Relaxed crystal structures

LiZn2GaSe4 (I-42m), relaxed in r2SCAN:
{"group": "I-42m", "cell": {"a": 5.735, "c": 11.144}, "sites": [["Li", "2a", 0, 0, 0], ["Zn", "4d", 0, 0.5, 0.25], ["Ga", "2b", 0, 0, 0.5], ["Se", "8i", 0.243, 0.243, 0.3749]]}

ZnCl2 (I-42d), relaxed in r2SCAN:
{"group": "I-42d", "cell": {"a": 5.518, "c": 10.167}, "sites": [["Zn", "4a", 0, 0, 0], ["Cl", "8d", 0.2336, 0.25, 0.125]]}
